Relaxed crystal structures

Ba3Sc2O5Cl2 (I4/mmm), relaxed in r2SCAN:
{"group": "I4/mmm", "cell": {"a": 4.213, "c": 24.647}, "sites": [["Ba", "2b", 0, 0, 0.5], ["Ba", "4e", 0, 0, 0.3412], ["Sc", "4e", 0, 0, 0.08], ["O", "2a", 0, 0, 0], ["O", "8g", 0, 0.5, 0.0904], ["Cl", "4e", 0, 0, 0.2031]]}

Cs4LuSc3O8 (P1), relaxed in r2SCAN:
{"group": "P1", "cell": {"a": 6.331, "b": 8.639, "c": 6.289, "alpha": 90.05, "beta": 89.72, "gamma": 90.23}, "sites": [["Cs", "1a", 0.5517, 0.1223, 0.5], ["Cs", "1a", 0.4583, 0.8625, -0.0016], ["Cs", "1a", 0.0648, 0.3878, 0.4952], ["Cs", "1a", 0.9509, 0.6177, -0.0073], ["Lu", "1a", 0.9665, 0.1222, 0.9797], ["Sc", "1a", 0.0504, 0.8723, 0.4794], ["Sc", "1a", 0.4664, 0.3714, 0.9936], ["Sc", "1a", 0.5508, 0.6246, 0.4935], ["O", "1a", 0.0277, 0.9356, 0.178], ["O", "1a", 1.004, 0.055, 0.6646], ["O", "1a", 0.5312, 0.5352, 0.2046], ["O", "1a", 0.5006, 0.458, 0.7042], ["O", "1a", 0.1684, 0.3082, 0.0347], ["O", "1a", 0.8403, 0.7059, 0.5352], ["O", "1a", 0.6542, 0.1891, 0.0228], ["O", "1a", 0.3407, 0.7936, 0.5245]]}

Cs3LuSc2O6 (Pna21), relaxed in r2SCAN:
{"group": "Pna2_1", "cell": {"a": 19.049, "b": 8.671, "c": 6.293}, "sites": [["Cs", "4a", 0.1833, 0.1214, 0.4943], ["Cs", "4a", 0.5142, 0.1275, 0.5], ["Cs", "4a", 0.8527, 0.1177, 0.4962], ["Lu", "4a", 0.3202, 0.1237, 0.9834], ["Sc", "4a", 0.6508, 0.1286, 0.9826], ["Sc", "4a", 0.9869, 0.1246, 0.9926], ["O", "4a", 0.0055, 0.9568, 0.1993], ["O", "4a", 0.3402, 0.9384, 0.1835], ["O", "4a", 0.6692, 0.9494, 0.1707], ["O", "4a", 0.053, 0.3, 0.0281], ["O", "4a", 0.3893, 0.305, 0.0362], ["O", "4a", 0.7176, 0.3013, 0.0301]]}

Cs4LuSc3O8 (P212121), relaxed in r2SCAN:
{"group": "P2_12_12_1", "cell": {"a": 6.165, "b": 12.433, "c": 17.558}, "sites": [["Cs", "4a", 0.7506, 0.0027, 0.0589], ["Cs", "4a", 0.2496, 0.9953, 0.939], ["Cs", "4a", 0.7873, 0.254, 0.1831], ["Cs", "4a", 0.2089, 0.7399, 0.8151], ["Lu", "4a", 0.253, 0.0065, 0.1894], ["Sc", "4a", 0.7496, 0.9949, 0.8133], ["Sc", "4a", 0.2728, 0.2627, 0.0631], ["Sc", "4a", 0.7223, 0.7409, 0.9379], ["O", "4a", 0.5519, 0.2906, 0.0103], ["O", "4a", 0.4284, 0.7156, 0.9806], ["O", "4a", 0.1656, 0.3997, 0.107], ["O", "4a", 0.83, 0.604, 0.8949], ["O", "4a", 0.4444, 0.9789, 0.2845], ["O", "4a", 0.5705, 0.012, 0.7204], ["O", "4a", 0.3139, 0.1602, 0.1482], ["O", "4a", 0.7098, 0.8475, 0.8541]]}

Cs4LuSc3O8 (P63/mmc), relaxed in r2SCAN:
{"group": "P6_3/mmc", "cell": {"a": 6.734, "c": 13.452}, "sites": [["Cs", "2c", "1/3", "2/3", 0.25], ["Cs", "6h", 0.8329, 0.6658, 0.25], ["Lu", "2a", 0, 0, 0], ["Sc", "6g", 0.5, 0, 0], ["O", "12k", 0.1711, 0.3422, 0.0788], ["O", "4f", "1/3", "2/3", 0.921]]}
